Relaxed surfaces of GeSSe (P21/c)

Miller indices refer to the conventional cell with roughly a = 7.0 Å, b = 16.4 Å, c = 11.7 Å, beta = 90.8°. A slab's termination, or an adsorbate's site, needn't be the most stable one. Unless it was free, the lattice is the bulk crystal's, which may come from another functional.

A (001) slab (16 Ge, 16 S and 16 Se atoms), relaxed in r2SCAN+rVV10:
48
Lattice="7.0508 0 0 0 16.3042 0 0 0 23.4273" pbc="T T F"
Se 0.672 5.186 6.908
Se 4.175 5.355 6.918
Se 5.522 1.79 7.047
Se 1.983 8.619 7.139
S 4.827 14.451 7.32
S 1.256 12.261 7.382
S 4.609 10.985 8.199
S 1.103 15.748 8.204
Ge 2.414 10.602 8.342
Ge 5.959 16.129 8.28
Ge 2.429 4.912 8.449
Ge 5.959 5.58 8.422
Ge 4.711 13.043 9.027
Ge 1.159 13.7 9.067
Ge 4.698 2.443 9.165
S 2.503 2.843 9.262
Ge 1.195 7.984 9.28
S 6.044 7.597 9.361
S 5.848 4.128 10.089
S 2.306 6.266 10.2
Se 5.129 0.48 10.407
Se 1.647 9.954 10.493
Se 6.442 13.327 10.588
Se 2.954 13.436 10.557
Se 0.609 2.977 12.839
Se 4.096 2.868 12.87
Se 5.404 6.351 12.934
Se 1.922 15.824 13.02
S 4.745 10.038 13.227
S 1.202 12.176 13.338
Ge 5.856 8.32 14.148
S 1.006 8.707 14.067
S 4.548 13.462 14.165
Ge 2.352 13.861 14.263
Ge 5.892 2.604 14.36
Ge 2.34 3.262 14.4
Ge 1.092 10.724 15.005
Ge 4.622 11.392 14.978
Ge 1.092 0.176 15.148
Ge 4.636 5.702 15.085
S 5.947 0.556 15.223
S 2.441 5.319 15.228
S 5.795 4.043 16.045
S 2.223 1.853 16.107
Se 5.068 7.686 16.288
Se 1.529 14.514 16.381
Se 2.876 10.949 16.51
Se 6.379 11.118 16.519
